Relaxed structures from a DFT study of an adlayer of (CH3)3CN on Al-terminated Al3Ta(110)

They can include metastable forms and reference structures, such as a clean host or a free molecule. Learned potentials proposed many of the starting structures, and made any amorphous part.

A slab (Al66C28H63N7Ta18), relaxed in rev-vdW-DF2 with the first 48 atoms held:
182
Lattice="10.8783 0 0 -2.7196 12.8247 0 0 0 27.5" pbc="T T F"
Al 1.36 2.138 6
Al 4.079 2.138 6
Al 6.799 2.138 6
Al 9.518 2.138 6
Al -1.36 6.412 6
Al 1.36 6.412 6
Al 4.079 6.412 6
Al 6.799 6.412 6
Al -1.36 10.687 6
Al 1.36 10.687 6
Al 4.079 10.687 6
Al 6.799 10.687 6
Al 0 0 7.36
Ta 2.72 0 7.36
Al 5.439 0 7.36
Ta 8.159 0 7.36
Ta 0 4.275 7.36
Al 2.72 4.275 7.36
Ta 5.439 4.275 7.36
Al 8.159 4.275 7.36
Al 0 8.55 7.36
Ta 2.72 8.55 7.36
Al 5.439 8.55 7.36
Ta 8.159 8.55 7.36
Al 1.36 2.138 8.72
Al 4.079 2.138 8.72
Al 6.799 2.138 8.72
Al 9.518 2.138 8.72
Al -1.36 6.412 8.72
Al 1.36 6.412 8.72
Al 4.079 6.412 8.72
Al 6.799 6.412 8.72
Al -1.36 10.687 8.72
Al 1.36 10.687 8.72
Al 4.079 10.687 8.72
Al 6.799 10.687 8.72
Ta 0 0 10.079
Al 2.72 0 10.079
Ta 5.439 0 10.079
Al 8.159 0 10.079
Al 0 4.275 10.079
Ta 2.72 4.275 10.079
Al 5.439 4.275 10.079
Ta 8.159 4.275 10.079
Ta 0 8.55 10.079
Al 2.72 8.55 10.079
Ta 5.439 8.55 10.079
Al 8.159 8.55 10.079
Al 1.374 2.162 11.327
Al 6.818 2.138 11.407
Al 4.088 2.157 11.377
Al -1.331 6.406 11.392
Al 6.805 6.392 11.364
Al 4.052 10.673 11.408
Al 6.792 10.657 11.404
Al 1.389 6.435 11.473
Al -1.378 10.689 11.484
Al 1.341 10.682 11.513
Al 9.545 2.147 11.608
Al 4.09 6.425 11.558
Al 5.432 0.008 12.839
Ta 2.666 0.052 12.835
Ta 0.067 4.353 12.768
Ta 8.144 8.485 12.8
Ta 5.43 12.796 12.807
Ta 5.472 4.215 12.851
Al 8.209 4.285 12.859
Al 5.397 8.493 12.942
Al 0.001 8.563 12.923
Ta 2.703 8.583 12.912
Al 8.117 12.808 12.898
Al 2.772 4.37 12.955
Al 3.974 2.116 13.946
Al 1.199 2.205 13.873
Al 7.073 2.119 14
Al 6.661 6.366 13.956
Al 9.446 6.386 14.004
Al 6.703 10.604 14.018
Al 4.193 10.74 13.991
Al 1.493 6.455 14.167
Al -1.419 10.579 14.203
Al 1.27 10.86 14.268
N 5.523 2.862 14.692
N 0.009 5.534 14.858
N 8.013 9.645 14.921
N 2.787 10.075 14.928
Al 4.033 6.409 15.075
N -0.172 11.468 15.255
Al 8.698 0.461 15.449
H 5.975 8.141 15.599
H 3.202 2.932 15.677
H 0.592 0.571 15.753
H 8.913 4.009 15.787
H 1.606 3.701 15.915
H 7.28 6.915 15.878
H 2.965 1.109 15.985
H 0.039 2.784 15.998
H -1.491 7.445 16.035
H 8.154 11.739 15.953
H 5.169 0.871 16.13
C 5.322 3.003 16.169
C -0.108 4.95 16.247
C 6.831 7.869 16.223
H 5.013 10.019 16.249
C 7.874 8.97 16.251
H 0.847 9.349 16.342
C 0.631 3.624 16.404
H 6.128 5.013 16.382
C 2.886 9.974 16.421
C -2.086 12.505 16.401
C 3.874 3.352 16.451
H 3.694 4.434 16.462
H -0.849 8.99 16.548
H 7.296 3.652 16.583
C 9.313 4.686 16.557
H 8.705 5.602 16.581
H 2.014 8.032 16.64
H 1.911 11.905 16.578
C -0.634 12.087 16.564
C 5.644 1.639 16.745
C -1.7 8.319 16.666
H 4.36 8.408 16.738
H 3.689 11.96 16.698
H 6.726 1.454 16.752
C 6.281 4 16.778
N 3.932 6.404 16.846
C 2.765 0.574 16.916
C 1.759 9.07 16.881
C 4.255 9.492 16.852
H 6.64 10.624 17.021
C 2.787 11.39 16.973
N 8.751 0.788 17.115
H 1.602 5.964 17.095
H 0.108 6.916 17.184
H 6.454 7.644 17.217
C 0.515 5.906 17.26
H 3.526 2.923 17.393
C 7.434 9.947 17.354
H -2.542 12.786 17.35
H 3.683 0.453 17.485
H 2.084 1.19 17.523
H 0.802 3.403 17.467
H 9.196 4.191 17.532
H 9.13 7.969 17.71
H 8.256 10.563 17.703
H 5.288 1.548 17.78
H -0.799 10.216 17.81
C -0.423 11.234 17.84
H 6.15 4.038 17.868
H 4.456 9.763 17.9
H 1.555 9.146 17.955
H 0.636 11.188 18.104
H 2.734 11.384 18.075
H 7.059 9.389 18.224
H 0.336 5.54 18.285
C 3.993 6.328 18.308
H 6.196 6.053 18.426
C 8.864 0.879 18.549
H 2.626 4.594 18.528
H 0.129 1.418 18.579
H 9.9 2.801 18.712
H -0.936 11.756 18.665
H 7.377 2.482 18.782
H 4.345 4.179 18.763
H 3.306 8.369 18.814
C 3.585 4.95 18.923
C 5.398 6.623 18.913
H 2.006 7.152 18.853
H 5.629 7.697 18.866
H 5.522 11.635 18.864
C 10.055 1.756 19.009
H 7.286 11.873 18.984
H 6.74 0.844 19.104
C 3.065 7.332 19.058
C 7.611 1.502 19.217
C 6.311 12.317 19.213
H 3.475 5.075 20.01
H 5.393 6.35 19.98
H 10.151 1.727 20.107
H 3.221 7.207 20.14
H 7.797 1.638 20.294
H 6.235 12.407 20.308

A slab (Al66C28H63N7Ta18), relaxed in rev-vdW-DF2 with the first 48 atoms held:
182
Lattice="10.8783 0 0 -2.7196 12.8247 0 0 0 27.5" pbc="T T F"
Al 1.36 2.138 6
Al 4.079 2.138 6
Al 6.799 2.138 6
Al 9.518 2.138 6
Al -1.36 6.412 6
Al 1.36 6.412 6
Al 4.079 6.412 6
Al 6.799 6.412 6
Al -1.36 10.687 6
Al 1.36 10.687 6
Al 4.079 10.687 6
Al 6.799 10.687 6
Al 0 0 7.36
Ta 2.72 0 7.36
Al 5.439 0 7.36
Ta 8.159 0 7.36
Ta 0 4.275 7.36
Al 2.72 4.275 7.36
Ta 5.439 4.275 7.36
Al 8.159 4.275 7.36
Al 0 8.55 7.36
Ta 2.72 8.55 7.36
Al 5.439 8.55 7.36
Ta 8.159 8.55 7.36
Al 1.36 2.138 8.72
Al 4.079 2.138 8.72
Al 6.799 2.138 8.72
Al 9.518 2.138 8.72
Al -1.36 6.412 8.72
Al 1.36 6.412 8.72
Al 4.079 6.412 8.72
Al 6.799 6.412 8.72
Al -1.36 10.687 8.72
Al 1.36 10.687 8.72
Al 4.079 10.687 8.72
Al 6.799 10.687 8.72
Ta 0 0 10.079
Al 2.72 0 10.079
Ta 5.439 0 10.079
Al 8.159 0 10.079
Al 0 4.275 10.079
Ta 2.72 4.275 10.079
Al 5.439 4.275 10.079
Ta 8.159 4.275 10.079
Ta 0 8.55 10.079
Al 2.72 8.55 10.079
Ta 5.439 8.55 10.079
Al 8.159 8.55 10.079
Al 1.377 2.161 11.336
Al 4.099 2.156 11.377
Al -1.344 6.396 11.401
Al 6.798 6.382 11.367
Al 4.056 10.688 11.382
Al 6.786 10.669 11.418
Al 6.817 2.148 11.517
Al 9.539 2.144 11.48
Al 1.377 6.431 11.454
Al -1.376 10.694 11.471
Al 1.347 10.696 11.483
Al 4.082 6.42 11.594
Ta 8.171 0.04 12.711
Ta 2.696 0.044 12.799
Al 5.455 0.059 12.838
Ta 5.453 4.2 12.816
Ta 0.025 4.322 12.832
Ta 8.121 8.488 12.806
Al -0.012 8.595 12.897
Ta 2.709 8.613 12.907
Al 8.124 12.807 12.917
Al 8.176 4.146 12.992
Al 2.767 4.346 12.974
Al 5.401 8.537 12.968
Al 1.322 2.165 13.88
Al 6.586 6.339 13.94
Al 4.233 10.824 13.926
Al 4.039 2.123 13.96
Al 9.385 6.401 13.99
Al 6.72 10.695 14.041
Al 1.51 6.508 14.098
Al -1.48 10.579 14.156
Al 1.248 10.852 14.179
Al 9.611 2.078 14.393
Al 7.14 1.671 14.742
N 5.572 2.697 14.863
N 0.001 5.781 14.893
N 2.813 10.194 14.861
N 7.962 9.661 14.968
Al 3.999 6.818 15.118
N -0.208 11.557 15.102
H 0.213 0.259 15.615
H 3.233 3.182 15.639
H 7.475 7.027 15.661
H 0.626 3.326 15.912
H 1.919 4.538 15.937
H -1.201 7.728 15.916
H 3.53 0.933 16.022
N 8.555 1.906 15.973
H 1.889 1.551 16.056
H 8.211 11.402 16.112
H 5.952 5.232 16.181
H 5.094 10.436 16.241
H 3.624 12.328 16.199
C 5.315 3.164 16.276
H 7.281 4.031 16.335
H 9.133 4.135 16.309
C 0.041 5.36 16.332
H 6.046 7.952 16.26
C 7.984 8.999 16.321
C 2.948 10.297 16.348
H 1.861 12.176 16.251
C 3.872 3.59 16.442
C 1.006 4.208 16.435
H 3.761 4.679 16.416
C 7.114 7.767 16.397
H -0.774 9.344 16.439
H 0.936 9.609 16.438
C -0.672 12.226 16.383
C -2.183 12.339 16.358
C 2.567 0.824 16.524
C 6.267 4.291 16.647
H 8.835 5.869 16.631
C -1.489 8.536 16.598
C 2.791 11.777 16.663
C 9.52 5.03 16.814
H 2.175 8.386 16.806
H 4.485 8.831 16.793
C 4.331 9.915 16.845
H 6.227 12.358 16.838
H 0.152 1.804 16.917
N 3.95 6.771 16.88
H 1.768 6.452 17.049
C 1.879 9.426 16.958
H 4.82 1.208 17.087
H 6.539 1.583 17.135
H 0.292 7.415 17.113
C 5.539 2.003 17.241
C 0.685 6.414 17.237
H 6.65 10.445 17.35
H -2.549 12.642 17.336
C 8.898 1.632 17.43
H 3.438 3.226 17.378
H 7.254 7.284 17.366
H 1.248 3.945 17.471
C 7.545 9.855 17.543
H 2.667 1.12 17.578
H -1.399 8.171 17.632
C 8.624 0.14 17.69
C 10.357 1.988 17.747
H 6.262 4.455 17.732
C -0.271 11.54 17.721
H 2.821 11.97 17.747
H -0.522 10.483 17.789
H 4.832 12.794 17.835
H 9.508 4.851 17.899
H 4.468 10.242 17.887
H 8.328 10.521 17.907
H 0.791 11.651 17.945
H -0.449 3.041 18.02
H 1.727 9.608 18.029
H 5.417 2.357 18.275
H 0.533 6.113 18.287
C 4.033 6.668 18.338
H 7.972 3.443 18.36
H 7.318 9.169 18.37
H 6.192 6.246 18.535
H -0.822 12.059 18.522
H -0.17 1.411 18.619
C 8.17 2.395 18.596
H 2.655 4.953 18.573
H 6.412 12.614 18.605
H 4.38 4.515 18.7
H 5.754 7.973 18.717
H 7.245 1.923 18.928
C 3.636 5.285 18.93
C 5.443 6.943 18.924
H 2.075 7.566 18.907
H 3.434 8.716 18.916
C 3.14 7.683 19.121
H 8.846 2.377 19.465
H 3.585 5.371 20.026
H 5.407 6.82 20.017
H 3.283 7.51 20.199

A slab (Al66C28H63N7Ta18), relaxed in rev-vdW-DF2 with the first 48 atoms held:
182
Lattice="10.8783 0 0 -2.7196 12.8247 0 0 0 27.5" pbc="T T F"
Al 1.36 2.138 6
Al 4.079 2.138 6
Al 6.799 2.138 6
Al 9.518 2.138 6
Al -1.36 6.412 6
Al 1.36 6.412 6
Al 4.079 6.412 6
Al 6.799 6.412 6
Al -1.36 10.687 6
Al 1.36 10.687 6
Al 4.079 10.687 6
Al 6.799 10.687 6
Al 0 0 7.36
Ta 2.72 0 7.36
Al 5.439 0 7.36
Ta 8.159 0 7.36
Ta 0 4.275 7.36
Al 2.72 4.275 7.36
Ta 5.439 4.275 7.36
Al 8.159 4.275 7.36
Al 0 8.55 7.36
Ta 2.72 8.55 7.36
Al 5.439 8.55 7.36
Ta 8.159 8.55 7.36
Al 1.36 2.138 8.72
Al 4.079 2.138 8.72
Al 6.799 2.138 8.72
Al 9.518 2.138 8.72
Al -1.36 6.412 8.72
Al 1.36 6.412 8.72
Al 4.079 6.412 8.72
Al 6.799 6.412 8.72
Al -1.36 10.687 8.72
Al 1.36 10.687 8.72
Al 4.079 10.687 8.72
Al 6.799 10.687 8.72
Ta 0 0 10.079
Al 2.72 0 10.079
Ta 5.439 0 10.079
Al 8.159 0 10.079
Al 0 4.275 10.079
Ta 2.72 4.275 10.079
Al 5.439 4.275 10.079
Ta 8.159 4.275 10.079
Ta 0 8.55 10.079
Al 2.72 8.55 10.079
Ta 5.439 8.55 10.079
Al 8.159 8.55 10.079
Al 6.812 2.146 11.412
Al 1.366 2.16 11.358
Al 4.084 2.153 11.388
Al -1.341 6.405 11.405
Al 1.379 6.426 11.44
Al 6.806 6.395 11.377
Al 4.059 10.677 11.384
Al 6.79 10.666 11.418
Al 9.533 2.138 11.513
Al -1.378 10.7 11.48
Al 1.347 10.694 11.503
Al 4.087 6.423 11.571
Ta 8.155 -0.001 12.722
Ta 2.671 0.047 12.837
Al 5.426 0.031 12.823
Ta 5.464 4.204 12.808
Ta 0.021 4.324 12.845
Ta 8.141 8.511 12.824
Al 10.827 0.015 12.923
Al 8.184 4.22 12.948
Al 2.756 4.339 12.927
Al 0.001 8.603 12.912
Ta 2.726 8.591 12.908
Al 5.419 8.527 12.978
Al 1.254 2.2 13.933
Al 4.197 10.792 13.937
Al 6.965 2.005 14.031
Al 3.956 2.151 13.983
Al 6.629 6.345 13.969
Al 9.395 6.408 14.002
Al 1.546 6.484 14.063
Al 6.72 10.696 14.058
Al -1.443 10.646 14.174
Al 1.288 10.839 14.241
Al 9.508 2.1 14.721
N 5.491 2.886 14.73
N 0.03 5.662 14.784
N 8.009 9.738 14.996
N 2.823 10.172 14.966
Al 4.107 6.833 15.1
N -0.15 11.604 15.126
H 7.475 4.114 15.706
H 0.411 0.547 15.752
H 7.562 7.085 15.815
H 1.944 4.307 15.904
H -1.159 7.798 15.87
H 3.724 0.917 16.016
H 8.251 11.664 16.038
H 3.419 3.107 16.118
H 5.214 10.622 16.132
H 2.13 1.639 16.244
C 5.566 3.247 16.186
H 3.748 12.35 16.202
H 0.504 3.281 16.282
H 6.238 5.312 16.252
C 0.164 5.419 16.266
H 0.659 7.541 16.307
H 6.168 8.052 16.349
H -0.624 9.406 16.313
C 6.642 4.301 16.397
C 8.104 9.101 16.363
C 3.101 10.324 16.434
H 1.989 12.178 16.355
C -0.556 12.286 16.423
C -2.057 12.52 16.395
N 9.312 2.137 16.475
C 1.041 4.21 16.518
C 7.23 7.875 16.508
C 2.8 0.843 16.595
H 5.329 1.168 16.611
H 3.996 4.728 16.553
C -1.354 8.628 16.557
H 7.02 1.72 16.699
C 4.185 3.657 16.679
H 9.267 4.262 16.663
H 8.99 6.038 16.684
H 4.754 8.957 16.669
C 2.946 11.806 16.723
H 1.986 6.486 16.786
C 0.897 6.625 16.848
C 4.542 10.023 16.774
C 5.973 1.981 16.92
C 9.692 5.235 16.936
N 4.239 6.82 16.857
H 1.158 9.507 16.882
H 2.531 8.41 17.187
H 6.379 12.549 17.232
C 2.181 9.444 17.259
H 7.062 4.248 17.403
H 6.789 10.553 17.377
H -2.425 12.755 17.391
H 7.351 7.457 17.516
H 3.04 1.065 17.646
H 1.349 4.168 17.572
H -1.175 8.271 17.582
C 7.709 9.999 17.561
H 4.029 3.404 17.738
C -0.174 11.543 17.734
H 0.736 1.739 17.826
H 4.751 10.332 17.807
H -0.46 10.495 17.778
H 8.48 10.708 17.849
H 3.031 12.026 17.799
C 9.371 1.804 17.879
H 0.641 6.781 17.905
H 0.894 11.612 17.943
H 5.85 2.098 18.006
H -1.054 5.261 18.029
C 8.844 0.351 18.091
H 7.749 0.359 18.177
C 4.399 6.678 18.308
H 2.172 9.747 18.318
H 6.518 6.033 18.413
H 7.54 9.352 18.433
C -0.079 1.98 18.508
H 5.36 4.692 18.546
H 2.76 5.211 18.542
H -0.693 12.061 18.556
H 7.45 2.613 18.678
H 5.643 8.457 18.732
H 0.061 3.022 18.825
H 8.821 3.733 18.829
C 5.538 5.739 18.801
C 8.521 2.681 18.856
H 3.895 8.74 18.935
C 3.125 6.131 19.013
H 2.321 6.875 19.014
H 6.525 12.716 19.011
C 4.698 8.009 19.056
H 0.012 1.35 19.407
H 8.707 2.311 19.878
H 5.586 5.8 19.899
H 3.365 5.903 20.063
H 4.784 7.791 20.132

A slab (Al66C28H63N7Ta18), relaxed in rev-vdW-DF2 with the first 48 atoms held:
182
Lattice="10.8783 0 0 -2.7196 12.8247 0 0 0 27.5" pbc="T T F"
Al 1.36 2.138 6
Al 4.079 2.138 6
Al 6.799 2.138 6
Al 9.518 2.138 6
Al -1.36 6.412 6
Al 1.36 6.412 6
Al 4.079 6.412 6
Al 6.799 6.412 6
Al -1.36 10.687 6
Al 1.36 10.687 6
Al 4.079 10.687 6
Al 6.799 10.687 6
Al 0 0 7.36
Ta 2.72 0 7.36
Al 5.439 0 7.36
Ta 8.159 0 7.36
Ta 0 4.275 7.36
Al 2.72 4.275 7.36
Ta 5.439 4.275 7.36
Al 8.159 4.275 7.36
Al 0 8.55 7.36
Ta 2.72 8.55 7.36
Al 5.439 8.55 7.36
Ta 8.159 8.55 7.36
Al 1.36 2.138 8.72
Al 4.079 2.138 8.72
Al 6.799 2.138 8.72
Al 9.518 2.138 8.72
Al -1.36 6.412 8.72
Al 1.36 6.412 8.72
Al 4.079 6.412 8.72
Al 6.799 6.412 8.72
Al -1.36 10.687 8.72
Al 1.36 10.687 8.72
Al 4.079 10.687 8.72
Al 6.799 10.687 8.72
Ta 0 0 10.079
Al 2.72 0 10.079
Ta 5.439 0 10.079
Al 8.159 0 10.079
Al 0 4.275 10.079
Ta 2.72 4.275 10.079
Al 5.439 4.275 10.079
Ta 8.159 4.275 10.079
Ta 0 8.55 10.079
Al 2.72 8.55 10.079
Ta 5.439 8.55 10.079
Al 8.159 8.55 10.079
Al 1.379 2.161 11.346
Al 4.1 2.162 11.37
Al -1.345 6.393 11.402
Al 6.794 6.388 11.366
Al 4.057 10.682 11.391
Al 6.792 10.666 11.405
Al 9.539 2.139 11.473
Al 6.817 2.151 11.517
Al 1.378 6.43 11.463
Al -1.372 10.693 11.48
Al 1.349 10.689 11.49
Al 4.081 6.425 11.58
Ta 8.173 0.024 12.706
Ta 2.707 0.045 12.814
Al 5.46 0.038 12.848
Ta 5.452 4.224 12.847
Ta 0.031 4.318 12.832
Ta 8.133 8.491 12.797
Al 5.406 8.523 12.924
Al -0.005 8.589 12.898
Ta 2.709 8.609 12.897
Al 8.135 12.805 12.922
Al 8.191 4.157 12.973
Al 2.762 4.356 12.979
Al 4.027 2.126 13.932
Al 1.331 2.17 13.902
Al 6.655 6.35 13.946
Al 9.405 6.405 13.992
Al 6.726 10.689 14.012
Al 4.231 10.796 13.952
Al 1.514 6.508 14.124
Al -1.45 10.573 14.188
Al 1.249 10.847 14.215
Al 9.626 2.068 14.363
Al 7.14 1.718 14.643
N 5.592 2.807 14.717
N 2.801 10.098 14.841
N 0.006 5.733 14.89
N 7.977 9.657 14.939
Al 4.036 6.518 15.094
N -0.187 11.463 15.222
H 5.993 8.179 15.508
H 3.195 3.05 15.645
H 0.389 0.33 15.709
N 8.541 1.902 15.907
H 0.648 3.244 15.926
H 7.23 6.915 15.901
H -1.478 7.507 15.932
H 2.702 1.2 15.995
H 1.911 4.492 16.007
H 8.146 11.467 16.018
C 5.313 3.054 16.182
C 6.789 7.887 16.2
H 5.037 10.212 16.206
H 4.912 0.982 16.258
H 9.118 4.008 16.251
C -0.002 5.281 16.321
C 7.852 8.966 16.267
H 0.889 9.355 16.336
C 2.9 10.085 16.337
H 3.541 12.109 16.312
C 3.872 3.436 16.43
H 5.971 5.092 16.357
H 1.779 11.935 16.391
C -2.17 12.312 16.4
H 7.277 3.862 16.475
C 0.981 4.141 16.459
H 3.745 4.524 16.457
H 8.756 5.733 16.502
C -0.682 12.051 16.538
H 2.155 8.136 16.645
C -1.715 8.318 16.627
H -0.888 9.026 16.552
C 6.248 4.104 16.743
C 9.462 4.926 16.743
H 4.428 8.603 16.749
H 6.131 12.343 16.706
H 6.554 1.362 16.778
C 5.514 1.692 16.822
C 4.281 9.686 16.816
C 2.723 11.529 16.759
C 2.604 0.594 16.9
N 3.988 6.541 16.867
C 1.833 9.158 16.858
H 0.091 1.787 16.982
H 1.669 6.39 17.118
H 0.163 7.324 17.152
H 6.321 7.689 17.157
C 0.583 6.331 17.271
H 6.586 10.479 17.27
H 3.557 0.528 17.417
C 8.814 1.596 17.37
H 3.494 3.021 17.369
H -2.592 12.571 17.37
H 1.18 3.88 17.505
C 7.451 9.851 17.477
C 8.546 0.092 17.588
H 1.914 1.107 17.585
H 9.129 7.896 17.643
C 10.252 1.949 17.781
H 6.167 4.144 17.835
H 9.404 4.786 17.832
H -0.702 10.184 17.805
H 8.257 10.484 17.836
C -0.383 11.223 17.817
H 4.761 12.733 17.759
H 5.201 1.662 17.877
H 1.661 9.258 17.936
H 4.44 10.007 17.857
H 2.767 11.654 17.854
H -0.564 2.995 18.087
H 0.682 11.243 18.059
H 0.406 6.005 18.309
C 4.083 6.452 18.327
H 7.187 9.181 18.307
H 6.287 6.102 18.403
C 8.024 2.313 18.514
H 8.143 3.399 18.493
H 2.638 4.792 18.542
H 6.358 12.537 18.476
H 6.963 2.077 18.577
H -0.908 11.72 18.649
H 10.556 1.347 18.652
H 4.336 4.286 18.75
H 3.485 8.522 18.832
C 3.616 5.091 18.932
C 5.51 6.671 18.924
H 2.148 7.351 18.946
H 5.778 7.738 18.927
C 3.221 7.497 19.102
H 8.476 1.957 19.454
H 3.525 5.205 20.023
H 5.506 6.349 19.978
H 3.419 7.38 20.18
